Tetragonal LaAuSe from first principles

LaAuSe was built from LaAuO (P4/nmm; itself a constructed crystal) by replacing O by Se.

VASP relaxed the cell in HSE06, with PBE PAW potentials (Se, La, Au), a 520 eV cutoff, Gaussian smearing of 0.02 eV, 25% exact exchange screened at 0.2 1/Å, and energies, forces and stresses corrected to twice the k-points along each axis by r2SCAN's change. A copy was also relaxed with r2SCAN (VASP), the machine-learned potential MACE-MPA-0 and PBEsol (Quantum ESPRESSO).

Computing times, on virtual CPUs of a shared Intel Xeon server
Method | k-points | One run
HSE06 (VASP) | 3×3×2 | not given
PBEsol (Quantum ESPRESSO) | 6×6×3 | 4.8 min on 2 CPUs
r2SCAN (VASP) | 6×6×3 | not given
MACE-MPA-0 | n/a | under 1 s on 1 CPU
One run is the wall time to compute the 6-atom cell from scratch, at fixed geometry with those k-points, plus any analysis of its bands, orbitals and charges, which differs between methods. Semilocal runs correct the energies, forces and stresses of HSE06 (VASP) for a coarse k-mesh, and a single run's time leaves them out.

The cell's proportions changed by 36% as it relaxed. A machine-learned potential finds that this structure, once disturbed, distorts and gains at least 54 meV per atom. The HSE06 k-mesh is coarse, which can put its gap about 0.1 eV off.

The crystal is tetragonal (P4/nmm). Its primitive cell in POSCAR format:
LaAuSe
1.0
5.0055 0 0
0 5.0055 0
0 0 6.9186
Se La Au
2 2 2
Direct
0 0 0
0.5 0.5 0
0.5 0 0.2283
0 0.5 0.7717
0.5 0 0.6608
0 0.5 0.3392

Property | Method and value
Band gap (eV) | HSE06 gives 0.38, r2SCAN gives 0.48, PBEsol gives 0.04
Formation energy (eV/atom) | HSE06 gives −1.278, r2SCAN gives −1.337, MACE-MPA-0 gives −1.148, PBEsol gives −1.081
Volume per atom (Å³) | HSE06 gives 28.89, r2SCAN gives 28.72, MACE-MPA-0 gives 29.79, PBEsol gives 26.24
Bulk modulus (GPa) | PBEsol gives 44
Harmonic-mean electron mass (m_e) | r2SCAN gives 0.499
Harmonic-mean hole mass (m_e) | r2SCAN gives 0.29
Shear modulus (GPa) | PBEsol gives 19

In HSE06 the gap is indirect; the valence edge is mainly Au s and Se p.

At 0 K, HSE06 finds almost no stiffness against one strain, though PBEsol finds no imaginary vibration at the zone centre.